Relaxed structures from a DFT study of these cases:
- bis(cyclopentadienyl)ruthenium adsorbed on a full inhibitor layer of bis(dimethylamino)dimethylsilane (bound by SiMe2(NMe2)2 → SiC4H12N* + C2H6N*; 1.1 per nm²) on bare TiN(100)
- the reaction RuCp2 → C10H9Ru* + H* (by C-H scission, with the H going to the surface's N; RuCp2 = bis(cyclopentadienyl)ruthenium) at a full inhibitor layer of bis(dimethylamino)dimethylsilane (bound by SiMe2(NMe2)2 → SiC4H12N* + C2H6N*; 1.1 per nm²) on bare TiN(100)
- the reaction RuCp2 → C10H9Ru* + H* (by C-H scission, on the surface's metal atoms; RuCp2 = bis(cyclopentadienyl)ruthenium) at a full inhibitor layer of bis(dimethylamino)dimethylsilane (bound by SiMe2(NMe2)2 → SiC4H12N* + C2H6N*; 1.1 per nm²) on bare TiN(100)
- the reaction [C2H6N]* + RuCp2 → C5H5* + [C2H6N]Ru(C5H5) (RuCp2 = bis(cyclopentadienyl)ruthenium) at a full inhibitor layer of bis(dimethylamino)dimethylsilane (bound by SiMe2(NMe2)2 → SiC4H12N* + C2H6N*; 1.1 per nm²) on bare TiN(100)
- bis(cyclopentadienyl)ruthenium adsorbed on a full inhibitor layer of bis(dimethylamino)dimethylsilane (bound by SiMe2(NMe2)2 → SiC4H12N* + C2H6N*; 1.1 per nm²), less one molecule per cell, on bare TiN(100)
- the reaction RuCp2 → C10H9Ru* + H* (by C-H scission, with the H going to the surface's N; RuCp2 = bis(cyclopentadienyl)ruthenium) at a full inhibitor layer of bis(dimethylamino)dimethylsilane (bound by SiMe2(NMe2)2 → SiC4H12N* + C2H6N*; 1.1 per nm²), less one molecule per cell, on bare TiN(100)
- the reaction RuCp2 → C10H9Ru* + H* (by C-H scission, on the surface's metal atoms; RuCp2 = bis(cyclopentadienyl)ruthenium) at a full inhibitor layer of bis(dimethylamino)dimethylsilane (bound by SiMe2(NMe2)2 → SiC4H12N* + C2H6N*; 1.1 per nm²), less one molecule per cell, on bare TiN(100)
- the reaction [C2H6N]* + RuCp2 → C5H5* + [C2H6N]Ru(C5H5) (RuCp2 = bis(cyclopentadienyl)ruthenium) at a full inhibitor layer of bis(dimethylamino)dimethylsilane (bound by SiMe2(NMe2)2 → SiC4H12N* + C2H6N*; 1.1 per nm²), less one molecule per cell, on bare TiN(100)

They can include metastable forms and reference structures, such as a clean host or a free molecule. Learned potentials proposed many of the starting structures, and made any amorphous part.

A slab (C16H28N82RuSiTi80), relaxed in r2SCAN+rVV10 with the first 80 atoms held:
208
Lattice="13.3585 0 0 0 13.3585 0 0 0 27.5" pbc="T T F"
N 0 0 6
N 6.679 0 6
Ti 4.676 0.668 6
Ti 11.355 0.668 6
N 2.672 1.336 6
N 9.351 1.336 6
Ti 0.668 2.004 6
Ti 7.347 2.004 6
N 5.343 2.672 6
N 12.023 2.672 6
Ti 3.34 3.34 6
Ti 10.019 3.34 6
N 1.336 4.008 6
N 8.015 4.008 6
Ti 6.011 4.676 6
Ti 12.691 4.676 6
N 4.008 5.343 6
N 10.687 5.343 6
Ti 2.004 6.011 6
Ti 8.683 6.011 6
N 0 6.679 6
N 6.679 6.679 6
Ti 4.676 7.347 6
Ti 11.355 7.347 6
N 2.672 8.015 6
N 9.351 8.015 6
Ti 0.668 8.683 6
Ti 7.347 8.683 6
N 5.343 9.351 6
N 12.023 9.351 6
Ti 3.34 10.019 6
Ti 10.019 10.019 6
N 1.336 10.687 6
N 8.015 10.687 6
Ti 6.011 11.355 6
Ti 12.691 11.355 6
N 4.008 12.023 6
N 10.687 12.023 6
Ti 2.004 12.691 6
Ti 8.683 12.691 6
Ti 0 0 8.112
Ti 6.679 0 8.112
N 4.676 0.668 8.112
N 11.355 0.668 8.112
Ti 2.672 1.336 8.112
Ti 9.351 1.336 8.112
N 0.668 2.004 8.112
N 7.347 2.004 8.112
Ti 5.343 2.672 8.112
Ti 12.023 2.672 8.112
N 3.34 3.34 8.112
N 10.019 3.34 8.112
Ti 1.336 4.008 8.112
Ti 8.015 4.008 8.112
N 6.011 4.676 8.112
N 12.691 4.676 8.112
Ti 4.008 5.343 8.112
Ti 10.687 5.343 8.112
N 2.004 6.011 8.112
N 8.683 6.011 8.112
Ti 0 6.679 8.112
Ti 6.679 6.679 8.112
N 4.676 7.347 8.112
N 11.355 7.347 8.112
Ti 2.672 8.015 8.112
Ti 9.351 8.015 8.112
N 0.668 8.683 8.112
N 7.347 8.683 8.112
Ti 5.343 9.351 8.112
Ti 12.023 9.351 8.112
N 3.34 10.019 8.112
N 10.019 10.019 8.112
Ti 1.336 10.687 8.112
Ti 8.015 10.687 8.112
N 6.011 11.355 8.112
N 12.691 11.355 8.112
Ti 4.008 12.023 8.112
Ti 10.687 12.023 8.112
N 2.004 12.691 8.112
N 8.683 12.691 8.112
N -0.001 -0.001 10.234
Ti 4.691 0.663 10.219
Ti 11.356 0.665 10.216
N 2.677 1.331 10.242
N 9.355 1.338 10.235
Ti 0.671 2.004 10.225
Ti 7.339 1.991 10.235
N 5.343 2.669 10.237
N 12.023 2.672 10.239
Ti 3.341 3.329 10.224
Ti 10.02 3.342 10.214
N 1.334 4.009 10.237
N 8.016 4.01 10.236
Ti 6.006 4.671 10.228
Ti 12.688 4.679 10.216
N 10.687 5.346 10.237
N 4.007 5.351 10.238
Ti 2.005 6.012 10.217
Ti 8.688 6.019 10.215
N 0.003 6.681 10.24
N 6.679 6.68 10.239
Ti 11.359 7.347 10.225
Ti 4.683 7.373 10.208
N 2.669 8.016 10.237
N 9.343 8.019 10.241
Ti 0.663 8.687 10.224
Ti 7.313 8.695 10.222
N 12.022 9.35 10.235
Ti 3.372 10.012 10.233
Ti 10.024 10.014 10.221
N 1.342 10.683 10.237
N 8.016 10.686 10.239
Ti 6.002 11.352 10.241
Ti 12.687 11.353 10.201
N 4.008 12.024 10.24
N 10.681 12.023 10.235
Ti 2.009 12.689 10.235
Ti 8.664 12.698 10.238
N 6.677 13.353 10.243
N 5.344 9.353 10.262
Ti 2.579 1.366 12.233
Ti 9.375 1.357 12.225
Ti 12.034 2.672 12.232
Ti 5.36 2.769 12.234
Ti 1.335 4.024 12.228
Ti 8.032 4.014 12.224
Ti 3.987 5.349 12.224
Ti 10.685 5.342 12.231
Ti 0 6.679 12.232
Ti 6.677 6.665 12.229
Ti 2.671 8.021 12.23
Ti 9.356 8.01 12.227
Ti 12.023 9.359 12.237
Ti 1.304 10.69 12.228
Ti 8.018 10.671 12.226
Ti 3.97 11.931 12.239
Ti 10.684 12.023 12.235
Ti 13.344 13.341 12.229
N 4.667 7.325 12.331
N 12.684 11.353 12.316
Ti 6.809 13.344 12.313
N 11.36 0.671 12.385
N 0.663 2.007 12.405
N 7.353 2.017 12.372
N 3.334 3.343 12.388
N 10.026 3.345 12.391
N 6.011 4.684 12.404
N 12.69 4.682 12.388
N 2 6.018 12.39
N 8.689 6.014 12.388
N 11.354 7.346 12.394
N 0.663 8.682 12.384
N 7.355 8.676 12.368
N 3.328 10.017 12.375
N 10.017 10.011 12.382
N 6.014 11.358 12.352
N 1.996 12.69 12.39
N 8.709 12.687 12.404
Ti 5.358 9.326 12.535
N 4.657 0.677 12.697
Si 4.92 0.542 14.401
N 5.269 9.166 14.533
N 6.629 0.059 14.654
H 3.175 9.1 14.666
H 3.963 11.575 14.773
H 7.374 2.031 14.865
H 5.196 3.017 14.892
H 7.337 9.147 14.913
H 6.222 11.341 14.856
H 7.926 11.812 15.043
H 8.574 0.746 15.051
H 2.798 12.862 15.145
H 3.989 7.601 15.186
C 4.062 8.707 15.175
C 3.852 12.582 15.2
C 7.536 1.034 15.267
C 4.637 2.165 15.299
H 3.58 2.442 15.258
C 6.404 8.76 15.326
H 12.865 8.927 15.28
C 12.709 9.997 15.291
H 10.474 10.191 15.307
C 11.443 10.666 15.316
H 1.444 10.808 15.292
C 0.378 10.993 15.293
C 6.888 12.102 15.257
C 11.689 12.077 15.326
C 13.106 12.278 15.314
H 10.941 12.857 15.339
H 0.251 13.235 15.319
H 6.507 7.656 15.378
H 4.006 9.036 16.227
H 4.928 2.072 16.35
H 4.129 12.482 16.255
H 7.416 1.056 16.359
H 6.313 9.111 16.368
H 6.776 12.14 16.35
Ru 12.561 11.182 17.115
H 12.999 8.903 18.884
C 12.807 9.965 18.902
H 10.571 10.076 18.945
C 11.521 10.586 18.931
H 1.507 10.848 18.875
C 0.438 10.995 18.898
C 11.716 12.002 18.946
C 13.122 12.254 18.925
H 0.235 13.225 18.929
H 10.938 12.749 18.97

A slab (C16H28N82RuSiTi80), relaxed in r2SCAN+rVV10 with the first 80 atoms held:
208
Lattice="13.3585 0 0 0 13.3585 0 0 0 27.5" pbc="T T F"
N 0 0 6
N 6.679 0 6
Ti 4.676 0.668 6
Ti 11.355 0.668 6
N 2.672 1.336 6
N 9.351 1.336 6
Ti 0.668 2.004 6
Ti 7.347 2.004 6
N 5.343 2.672 6
N 12.023 2.672 6
Ti 3.34 3.34 6
Ti 10.019 3.34 6
N 1.336 4.008 6
N 8.015 4.008 6
Ti 6.011 4.676 6
Ti 12.691 4.676 6
N 4.008 5.343 6
N 10.687 5.343 6
Ti 2.004 6.011 6
Ti 8.683 6.011 6
N 0 6.679 6
N 6.679 6.679 6
Ti 4.676 7.347 6
Ti 11.355 7.347 6
N 2.672 8.015 6
N 9.351 8.015 6
Ti 0.668 8.683 6
Ti 7.347 8.683 6
N 5.343 9.351 6
N 12.023 9.351 6
Ti 3.34 10.019 6
Ti 10.019 10.019 6
N 1.336 10.687 6
N 8.015 10.687 6
Ti 6.011 11.355 6
Ti 12.691 11.355 6
N 4.008 12.023 6
N 10.687 12.023 6
Ti 2.004 12.691 6
Ti 8.683 12.691 6
Ti 0 0 8.112
Ti 6.679 0 8.112
N 4.676 0.668 8.112
N 11.355 0.668 8.112
Ti 2.672 1.336 8.112
Ti 9.351 1.336 8.112
N 0.668 2.004 8.112
N 7.347 2.004 8.112
Ti 5.343 2.672 8.112
Ti 12.023 2.672 8.112
N 3.34 3.34 8.112
N 10.019 3.34 8.112
Ti 1.336 4.008 8.112
Ti 8.015 4.008 8.112
N 6.011 4.676 8.112
N 12.691 4.676 8.112
Ti 4.008 5.343 8.112
Ti 10.687 5.343 8.112
N 2.004 6.011 8.112
N 8.683 6.011 8.112
Ti 0 6.679 8.112
Ti 6.679 6.679 8.112
N 4.676 7.347 8.112
N 11.355 7.347 8.112
Ti 2.672 8.015 8.112
Ti 9.351 8.015 8.112
N 0.668 8.683 8.112
N 7.347 8.683 8.112
Ti 5.343 9.351 8.112
Ti 12.023 9.351 8.112
N 3.34 10.019 8.112
N 10.019 10.019 8.112
Ti 1.336 10.687 8.112
Ti 8.015 10.687 8.112
N 6.011 11.355 8.112
N 12.691 11.355 8.112
Ti 4.008 12.023 8.112
Ti 10.687 12.023 8.112
N 2.004 12.691 8.112
N 8.683 12.691 8.112
Ti 4.69 0.662 10.21
Ti 11.361 0.663 10.216
N 2.68 1.335 10.237
N 9.353 1.339 10.232
Ti 0.672 2 10.231
Ti 7.336 1.994 10.229
N 5.343 2.669 10.239
N 12.022 2.676 10.235
Ti 3.345 3.33 10.22
Ti 10.018 3.341 10.207
N 1.336 4.011 10.236
N 8.016 4.01 10.235
Ti 6.006 4.674 10.227
Ti 12.687 4.681 10.21
N 10.687 5.348 10.234
N 4.007 5.351 10.237
Ti 2.009 6.014 10.212
Ti 8.687 6.019 10.214
N 0.005 6.677 10.24
N 6.681 6.68 10.237
Ti 4.69 7.37 10.205
Ti 11.366 7.364 10.22
N 2.668 8.017 10.238
N 9.34 8.018 10.241
Ti 0.634 8.693 10.228
Ti 7.307 8.698 10.218
N 12.023 9.352 10.244
Ti 3.373 10.013 10.234
Ti 10.05 10.004 10.224
N 1.343 10.681 10.239
N 8.018 10.684 10.237
Ti 12.683 11.335 10.214
Ti 5.998 11.354 10.231
N 4.009 12.026 10.237
N 10.683 12.021 10.242
Ti 2.007 12.692 10.238
Ti 8.665 12.698 10.24
N 6.675 13.355 10.241
N 13.356 13.35 10.23
N 5.345 9.353 10.257
Ti 0.022 0.076 12.218
Ti 2.604 1.372 12.228
Ti 9.366 1.366 12.22
Ti 12.024 2.687 12.228
Ti 5.362 2.767 12.234
Ti 1.335 4.01 12.228
Ti 8.036 4.013 12.221
Ti 3.983 5.35 12.223
Ti 10.685 5.35 12.224
Ti 0.022 6.661 12.235
Ti 6.678 6.667 12.228
Ti 2.678 8.011 12.226
Ti 9.333 8.009 12.227
Ti 1.39 10.665 12.217
Ti 8.004 10.667 12.22
Ti 3.984 11.947 12.239
Ti 10.602 12.048 12.232
N 4.669 7.32 12.325
N 6.014 11.36 12.345
Ti 6.811 13.343 12.314
N 11.358 0.677 12.372
N 0.668 2.022 12.413
N 7.35 2.023 12.367
N 3.342 3.347 12.384
N 10.024 3.347 12.384
N 6.011 4.683 12.398
N 12.689 4.681 12.379
N 2.004 6.015 12.387
N 8.683 6.01 12.385
N 11.347 7.322 12.372
N 0.676 8.678 12.365
N 7.353 8.674 12.363
Ti 11.984 9.237 12.403
N 3.338 10.014 12.384
N 10.006 10.015 12.351
N 2.003 12.695 12.389
N 8.701 12.69 12.409
Ti 5.347 9.335 12.535
N 12.703 11.392 12.467
N 4.664 0.681 12.702
H 12.59 11.209 13.49
Si 4.927 0.525 14.41
N 5.269 9.157 14.526
N 6.641 0.053 14.649
C 11.94 9.321 14.595
H 3.175 9.161 14.698
H 3.996 11.539 14.747
H 0.594 12.914 14.687
H 11.294 0.123 14.787
H 7.378 2.03 14.861
H 5.169 2.998 14.916
H 7.339 9.104 14.897
H 6.253 11.33 14.853
H 9.787 9.757 15.045
H 7.956 11.819 15.035
H 8.583 0.748 15.058
H 3.946 7.614 15.145
H 2.817 12.805 15.148
C 4.056 8.718 15.173
C 3.875 12.541 15.185
C 7.543 1.034 15.265
C 4.622 2.136 15.317
H 3.56 2.396 15.277
H 6.492 7.618 15.342
C 6.404 8.724 15.308
H 0.663 8.817 15.258
C 6.916 12.097 15.251
C 10.767 9.487 15.416
C 12.989 9.002 15.527
C 13.291 12.802 15.54
C 11.891 13.09 15.6
Ru 12.22 10.968 16.105
H 4.031 9.007 16.236
H 4.163 12.427 16.236
H 6.806 12.132 16.344
H 7.417 1.057 16.355
H 4.909 2.041 16.369
H 6.325 9.059 16.355
C 11.082 9.257 16.792
C 0.356 12.374 16.836
C 12.476 8.955 16.862
C 11.449 12.834 16.933
H 1.36 12.089 17.113
H 10.441 12.956 17.301
H 10.399 9.311 17.628
C 12.575 12.397 17.697
H 13.035 8.74 17.761
H 12.565 12.122 18.741

A slab (C16H28N82RuSiTi80), relaxed in r2SCAN+rVV10 with the first 80 atoms held:
208
Lattice="13.3585 0 0 0 13.3585 0 0 0 27.5" pbc="T T F"
N 0 0 6
N 6.679 0 6
Ti 4.676 0.668 6
Ti 11.355 0.668 6
N 2.672 1.336 6
N 9.351 1.336 6
Ti 0.668 2.004 6
Ti 7.347 2.004 6
N 5.343 2.672 6
N 12.023 2.672 6
Ti 3.34 3.34 6
Ti 10.019 3.34 6
N 1.336 4.008 6
N 8.015 4.008 6
Ti 6.011 4.676 6
Ti 12.691 4.676 6
N 4.008 5.343 6
N 10.687 5.343 6
Ti 2.004 6.011 6
Ti 8.683 6.011 6
N 0 6.679 6
N 6.679 6.679 6
Ti 4.676 7.347 6
Ti 11.355 7.347 6
N 2.672 8.015 6
N 9.351 8.015 6
Ti 0.668 8.683 6
Ti 7.347 8.683 6
N 5.343 9.351 6
N 12.023 9.351 6
Ti 3.34 10.019 6
Ti 10.019 10.019 6
N 1.336 10.687 6
N 8.015 10.687 6
Ti 6.011 11.355 6
Ti 12.691 11.355 6
N 4.008 12.023 6
N 10.687 12.023 6
Ti 2.004 12.691 6
Ti 8.683 12.691 6
Ti 0 0 8.112
Ti 6.679 0 8.112
N 4.676 0.668 8.112
N 11.355 0.668 8.112
Ti 2.672 1.336 8.112
Ti 9.351 1.336 8.112
N 0.668 2.004 8.112
N 7.347 2.004 8.112
Ti 5.343 2.672 8.112
Ti 12.023 2.672 8.112
N 3.34 3.34 8.112
N 10.019 3.34 8.112
Ti 1.336 4.008 8.112
Ti 8.015 4.008 8.112
N 6.011 4.676 8.112
N 12.691 4.676 8.112
Ti 4.008 5.343 8.112
Ti 10.687 5.343 8.112
N 2.004 6.011 8.112
N 8.683 6.011 8.112
Ti 0 6.679 8.112
Ti 6.679 6.679 8.112
N 4.676 7.347 8.112
N 11.355 7.347 8.112
Ti 2.672 8.015 8.112
Ti 9.351 8.015 8.112
N 0.668 8.683 8.112
N 7.347 8.683 8.112
Ti 5.343 9.351 8.112
Ti 12.023 9.351 8.112
N 3.34 10.019 8.112
N 10.019 10.019 8.112
Ti 1.336 10.687 8.112
Ti 8.015 10.687 8.112
N 6.011 11.355 8.112
N 12.691 11.355 8.112
Ti 4.008 12.023 8.112
Ti 10.687 12.023 8.112
N 2.004 12.691 8.112
N 8.683 12.691 8.112
N 0 -0.001 10.235
Ti 4.695 0.664 10.218
Ti 11.356 0.668 10.216
N 2.679 1.329 10.241
N 9.354 1.337 10.232
Ti 0.679 2.031 10.229
Ti 7.341 1.988 10.229
N 5.341 2.67 10.233
N 12.023 2.672 10.239
Ti 3.321 3.334 10.225
Ti 10.023 3.347 10.218
N 1.333 4.009 10.243
N 8.012 4.009 10.233
Ti 6.005 4.669 10.22
Ti 12.71 4.671 10.219
N 10.693 5.343 10.233
N 4.009 5.352 10.239
Ti 1.996 5.984 10.226
Ti 8.689 6.02 10.222
N 0.004 6.679 10.242
N 6.676 6.681 10.236
Ti 11.359 7.342 10.228
Ti 4.681 7.378 10.201
N 2.67 8.012 10.235
N 9.34 8.021 10.238
Ti 0.665 8.683 10.225
Ti 7.31 8.699 10.217
N 12.021 9.351 10.234
Ti 3.377 10.016 10.225
Ti 10.021 10.013 10.212
N 1.342 10.684 10.236
N 8.016 10.687 10.237
Ti 12.687 11.349 10.201
Ti 6.003 11.35 10.24
N 4.009 12.027 10.242
N 10.682 12.022 10.235
Ti 2.009 12.688 10.223
Ti 8.66 12.697 10.23
N 6.677 13.353 10.241
N 5.344 9.354 10.26
Ti 2.589 1.341 12.229
Ti 9.358 1.352 12.223
Ti 12.007 2.588 12.23
Ti 5.355 2.767 12.232
Ti 8.016 4.002 12.219
Ti 4.002 5.361 12.226
Ti 10.597 5.37 12.221
Ti 6.685 6.665 12.227
Ti 0.03 6.764 12.232
Ti 2.687 8.027 12.224
Ti 9.349 8.026 12.224
Ti 12.009 9.368 12.227
Ti 1.31 10.681 12.222
Ti 8.019 10.672 12.224
Ti 3.972 11.936 12.239
Ti 10.68 12.034 12.227
Ti -0.001 13.33 12.221
N 4.671 7.329 12.325
N 6.014 11.356 12.348
Ti 6.806 13.346 12.314
N 11.357 0.659 12.398
N 0.658 1.986 12.363
N 7.35 2.014 12.367
N 3.359 3.335 12.37
N 10.02 3.342 12.384
Ti 1.442 3.991 12.401
N 6.011 4.685 12.395
N 2.007 6.031 12.367
N 8.674 6.02 12.401
N 11.351 7.354 12.384
N 0.666 8.693 12.399
N 7.353 8.682 12.362
N 3.335 10.02 12.369
N 10.017 10.016 12.386
N 12.684 11.351 12.38
N 1.998 12.685 12.386
N 8.705 12.684 12.396
N 12.651 4.695 12.47
Ti 5.358 9.327 12.544
N 4.661 0.669 12.686
H 12.832 4.62 13.495
Si 4.939 0.613 14.4
N 5.272 9.144 14.529
N 6.632 0.065 14.642
C 1.363 3.953 14.597
H 11.364 6.323 14.684
H 3.176 9.032 14.668
H 5.366 3.099 14.755
H 10.567 3.721 14.832
H 3.86 11.722 14.846
H 7.463 2.005 14.853
H 7.339 9.176 14.913
H 6.144 11.364 14.855
H 7.863 11.768 15.04
H 8.605 0.666 15.053
H 0.72 1.863 15.104
H 4.031 7.534 15.134
C 4.762 2.296 15.202
H 3.723 2.633 15.179
H 2.083 5.987 15.205
C 4.075 8.641 15.159
H 2.775 13.073 15.213
C 7.581 1.003 15.258
C 6.416 8.769 15.327
C 6.838 12.102 15.252
C 3.816 12.741 15.256
C 1.091 2.82 15.449
H 6.542 7.669 15.385
C 1.808 4.983 15.501
C 11.424 5.671 15.549
C 11.004 4.305 15.632
Ru 13.145 4.429 16.127
H 5.075 2.237 16.249
H 4.014 8.934 16.219
H 7.453 1.036 16.348
H 6.728 12.15 16.344
H 4.102 12.651 16.309
H 6.317 9.124 16.366
C 1.379 3.14 16.815
C 1.827 4.497 16.846
C 11.897 6.069 16.837
C 11.22 3.86 16.972
H 12.278 7.044 17.098
H 11.003 2.875 17.355
H 1.271 2.486 17.668
C 11.768 4.951 17.717
H 2.119 5.053 17.726
H 12.044 4.931 18.76

A slab (C16H28N82RuSiTi80), relaxed in r2SCAN+rVV10 with the first 80 atoms held:
208
Lattice="13.3585 0 0 0 13.3585 0 0 0 27.5" pbc="T T F"
N 0 0 6
N 6.679 0 6
Ti 4.676 0.668 6
Ti 11.355 0.668 6
N 2.672 1.336 6
N 9.351 1.336 6
Ti 0.668 2.004 6
Ti 7.347 2.004 6
N 5.343 2.672 6
N 12.023 2.672 6
Ti 3.34 3.34 6
Ti 10.019 3.34 6
N 1.336 4.008 6
N 8.015 4.008 6
Ti 6.011 4.676 6
Ti 12.691 4.676 6
N 4.008 5.343 6
N 10.687 5.343 6
Ti 2.004 6.011 6
Ti 8.683 6.011 6
N 0 6.679 6
N 6.679 6.679 6
Ti 4.676 7.347 6
Ti 11.355 7.347 6
N 2.672 8.015 6
N 9.351 8.015 6
Ti 0.668 8.683 6
Ti 7.347 8.683 6
N 5.343 9.351 6
N 12.023 9.351 6
Ti 3.34 10.019 6
Ti 10.019 10.019 6
N 1.336 10.687 6
N 8.015 10.687 6
Ti 6.011 11.355 6
Ti 12.691 11.355 6
N 4.008 12.023 6
N 10.687 12.023 6
Ti 2.004 12.691 6
Ti 8.683 12.691 6
Ti 0 0 8.112
Ti 6.679 0 8.112
N 4.676 0.668 8.112
N 11.355 0.668 8.112
Ti 2.672 1.336 8.112
Ti 9.351 1.336 8.112
N 0.668 2.004 8.112
N 7.347 2.004 8.112
Ti 5.343 2.672 8.112
Ti 12.023 2.672 8.112
N 3.34 3.34 8.112
N 10.019 3.34 8.112
Ti 1.336 4.008 8.112
Ti 8.015 4.008 8.112
N 6.011 4.676 8.112
N 12.691 4.676 8.112
Ti 4.008 5.343 8.112
Ti 10.687 5.343 8.112
N 2.004 6.011 8.112
N 8.683 6.011 8.112
Ti 0 6.679 8.112
Ti 6.679 6.679 8.112
N 4.676 7.347 8.112
N 11.355 7.347 8.112
Ti 2.672 8.015 8.112
Ti 9.351 8.015 8.112
N 0.668 8.683 8.112
N 7.347 8.683 8.112
Ti 5.343 9.351 8.112
Ti 12.023 9.351 8.112
N 3.34 10.019 8.112
N 10.019 10.019 8.112
Ti 1.336 10.687 8.112
Ti 8.015 10.687 8.112
N 6.011 11.355 8.112
N 12.691 11.355 8.112
Ti 4.008 12.023 8.112
Ti 10.687 12.023 8.112
N 2.004 12.691 8.112
N 8.683 12.691 8.112
N 0 -0.001 10.234
Ti 4.695 0.665 10.221
Ti 11.356 0.668 10.216
N 2.679 1.329 10.24
N 9.354 1.337 10.232
Ti 0.679 2.031 10.228
Ti 7.341 1.988 10.229
N 5.341 2.67 10.232
N 12.023 2.672 10.238
Ti 3.321 3.334 10.224
Ti 10.023 3.348 10.218
N 1.333 4.009 10.243
N 8.012 4.01 10.233
Ti 6.004 4.669 10.22
Ti 12.709 4.672 10.22
N 10.693 5.344 10.233
N 4.009 5.352 10.239
Ti 1.996 5.983 10.227
Ti 8.689 6.021 10.222
N 0.004 6.678 10.242
N 6.676 6.681 10.236
Ti 11.36 7.342 10.227
Ti 4.681 7.378 10.201
N 2.67 8.012 10.236
N 9.34 8.021 10.237
Ti 0.665 8.683 10.224
Ti 7.31 8.699 10.217
N 12.021 9.351 10.234
Ti 3.377 10.016 10.224
Ti 10.021 10.014 10.212
N 1.342 10.684 10.236
N 8.016 10.687 10.237
Ti 12.687 11.349 10.201
Ti 6.003 11.35 10.239
N 4.009 12.027 10.241
N 10.682 12.022 10.235
Ti 2.008 12.688 10.222
Ti 8.66 12.698 10.23
N 6.677 13.353 10.242
N 5.344 9.354 10.259
Ti 2.588 1.34 12.228
Ti 9.358 1.351 12.223
Ti 12.007 2.587 12.228
Ti 5.355 2.768 12.232
Ti 8.017 4.003 12.219
Ti 4.002 5.361 12.226
Ti 10.597 5.372 12.22
Ti 6.685 6.665 12.227
Ti 0.029 6.764 12.232
Ti 2.687 8.027 12.224
Ti 9.349 8.026 12.224
Ti 12.009 9.368 12.228
Ti 1.31 10.681 12.222
Ti 8.019 10.673 12.224
Ti 3.973 11.937 12.237
Ti 10.681 12.034 12.228
Ti 13.357 13.33 12.22
N 4.67 7.329 12.327
N 6.014 11.358 12.346
Ti 6.804 13.346 12.315
N 11.357 0.659 12.398
N 0.657 1.986 12.362
N 7.35 2.015 12.367
N 3.358 3.336 12.369
N 10.02 3.342 12.383
Ti 1.442 3.989 12.402
N 6.011 4.686 12.394
N 2.007 6.031 12.368
N 8.673 6.02 12.4
N 11.351 7.354 12.385
N 0.666 8.693 12.4
N 7.353 8.683 12.361
N 3.336 10.02 12.37
N 10.017 10.016 12.386
N 12.684 11.35 12.38
N 1.998 12.684 12.385
N 8.705 12.684 12.397
N 12.651 4.695 12.469
Ti 5.359 9.327 12.548
N 4.66 0.67 12.684
H 12.832 4.62 13.494
Si 4.939 0.633 14.399
N 5.286 9.155 14.529
N 6.628 0.072 14.643
C 1.359 3.946 14.598
H 5.38 3.124 14.73
H 11.431 6.46 14.743
H 3.191 9.065 14.674
H 10.559 3.88 14.75
H 7.473 2.005 14.853
H 7.357 9.173 14.9
H 6.123 11.374 14.856
H 3.838 11.762 14.878
H 8.604 0.657 15.056
H 0.68 1.865 15.094
H 7.843 11.766 15.052
C 4.778 2.325 15.186
H 3.74 2.665 15.172
H 2.111 5.964 15.216
H 4.034 7.584 15.211
C 4.087 8.69 15.182
H 2.764 13.128 15.214
C 7.583 1.003 15.26
C 6.431 8.789 15.331
C 6.82 12.108 15.257
C 3.801 12.787 15.271
C 1.063 2.815 15.444
H 6.544 7.69 15.418
C 1.816 4.965 15.508
C 10.998 4.415 15.584
C 11.457 5.771 15.578
Ru 13.136 4.446 16.121
H 5.103 2.271 16.23
H 4.03 9.034 16.228
H 7.455 1.038 16.349
H 6.703 12.159 16.348
H 4.078 12.715 16.328
H 6.344 9.174 16.36
C 1.348 3.126 16.812
C 11.174 3.896 16.902
C 1.82 4.473 16.851
C 11.916 6.086 16.893
H 10.916 2.901 17.23
H 12.317 7.035 17.212
H 1.228 2.47 17.662
C 11.739 4.929 17.711
H 2.118 5.017 17.736
H 11.989 4.849 18.758
